Relaxed surfaces of ScTiN2 (Fd-3m)

Miller indices refer to the conventional cell with roughly a = 8.7 Å. A slab's termination, or an adsorbate's site, needn't be the most stable one. Unless it was free, the lattice is the bulk crystal's, which may come from another functional.

A (100) slab (16 N, 8 Sc and 8 Ti atoms), relaxed in RPBE:
32
Lattice="6.2158 0 0 0 6.2158 0 0 0 21.5731" pbc="T T F"
N 1.554 1.474 7.497
N 4.662 1.473 7.466
Sc 0.007 3.108 7.51
Sc 3.101 3.108 7.51
N 1.554 4.742 7.497
N 4.662 4.743 7.466
Ti 0.019 0 7.67
Ti 3.089 0 7.67
N 0.045 0 9.623
N 3.063 0 9.623
Ti 1.554 1.606 9.73
Sc 4.662 1.584 9.715
N 0.049 3.108 9.67
N 3.059 3.108 9.67
Ti 1.554 4.61 9.73
Sc 4.662 4.632 9.715
Ti 0.052 3.108 11.843
Ti 3.056 3.108 11.843
Sc 0.03 0 11.858
Sc 3.078 0 11.858
N 1.554 1.603 11.903
N 1.554 4.613 11.903
N 4.662 1.599 11.951
N 4.662 4.617 11.951
Ti 4.662 1.573 13.903
Ti 4.662 4.643 13.903
N 3.189 0 14.107
N 6.135 0 14.107
Sc 1.554 1.561 14.063
N 3.188 3.108 14.076
N 6.136 3.108 14.076
Sc 1.554 4.655 14.063

A (100) slab with H added as an adsorbate (1 H, 16 N, 8 Sc and 8 Ti atoms), relaxed in RPBE with the first 16 atoms held:
33
Lattice="6.2158 0 0 0 6.2158 0 0 0 21.5731" pbc="T T F"
N 1.554 1.474 6.247
N 4.662 1.473 6.216
N 1.554 4.742 6.247
N 4.662 4.743 6.216
Sc 0.007 3.108 6.26
Sc 3.101 3.108 6.26
Ti 0.019 0 6.42
Ti 3.089 0 6.42
N 0.045 0 8.373
N 3.063 0 8.373
N 0.049 3.108 8.42
N 3.059 3.108 8.42
Ti 1.554 1.606 8.48
Sc 4.662 1.584 8.465
Ti 1.554 4.61 8.48
Sc 4.662 4.632 8.465
Sc 0.053 0 10.631
Sc 3.055 0 10.631
Ti 0.067 3.108 10.618
Ti 3.041 3.108 10.618
N 1.554 1.613 10.678
N 4.662 1.587 10.685
N 1.554 4.602 10.678
N 4.662 4.628 10.685
Ti 4.662 1.569 12.629
Ti 4.662 4.647 12.629
N 3.248 3.108 12.701
N 6.076 3.108 12.701
N 3.186 0 12.88
N 6.138 0 12.88
Sc 1.554 1.619 13.005
Sc 1.554 4.597 13.005
H 1.554 3.109 14.514

A (100) slab with H added as an adsorbate (1 H, 16 N, 8 Sc and 8 Ti atoms), relaxed in RPBE with the first 16 atoms held:
33
Lattice="6.2158 0 0 0 6.2158 0 0 0 21.5731" pbc="T T F"
N 1.554 1.474 6.247
N 4.662 1.473 6.216
N 1.554 4.742 6.247
N 4.662 4.743 6.216
Sc 0.007 3.108 6.26
Sc 3.101 3.108 6.26
Ti 0.019 0 6.42
Ti 3.089 0 6.42
N 0.045 0 8.373
N 3.063 0 8.373
N 0.049 3.108 8.42
N 3.059 3.108 8.42
Ti 1.554 1.606 8.48
Sc 4.662 1.584 8.465
Ti 1.554 4.61 8.48
Sc 4.662 4.632 8.465
Sc 0.027 0 10.601
Sc 3.08 0 10.584
N 1.558 1.594 10.642
Ti 0.048 3.108 10.574
Ti 3.052 3.108 10.581
N 1.558 4.622 10.641
N 4.657 1.594 10.684
N 4.657 4.622 10.684
Ti 4.705 1.652 12.627
Ti 4.705 4.564 12.627
Sc 1.507 1.59 12.786
N 3.197 3.108 12.848
N 6.142 3.108 12.842
Sc 1.507 4.626 12.786
N 6.131 0 12.873
N 3.167 0 13.027
H 3.281 6.213 14.056

A (100) slab with H added as an adsorbate (1 H, 16 N, 8 Sc and 8 Ti atoms), relaxed in RPBE with the first 16 atoms held:
33
Lattice="6.2158 0 0 0 6.2158 0 0 0 21.5731" pbc="T T F"
N 1.554 1.474 6.247
N 4.662 1.473 6.216
N 1.554 4.742 6.247
N 4.662 4.743 6.216
Sc 0.007 3.108 6.26
Sc 3.101 3.108 6.26
Ti 0.019 0 6.42
Ti 3.089 0 6.42
N 0.045 0 8.373
N 3.063 0 8.373
N 0.049 3.108 8.42
N 3.059 3.108 8.42
Ti 1.554 1.606 8.48
Sc 4.662 1.584 8.465
Ti 1.554 4.61 8.48
Sc 4.662 4.632 8.465
N 1.554 1.61 10.641
Ti 0.02 3.138 10.622
Ti 3.088 3.138 10.622
Sc 0.008 6.198 10.623
Sc 3.1 6.198 10.623
N 4.662 1.615 10.702
N 1.554 4.615 10.667
N 4.662 4.616 10.669
Ti 4.662 1.651 12.662
Sc 1.554 1.55 12.805
N 3.165 3.091 12.784
N 6.158 3.091 12.784
N 3.19 0.014 12.856
N 6.134 0.014 12.856
Sc 1.554 4.628 12.851
Ti 4.662 4.78 12.913
H 4.662 4.563 14.672
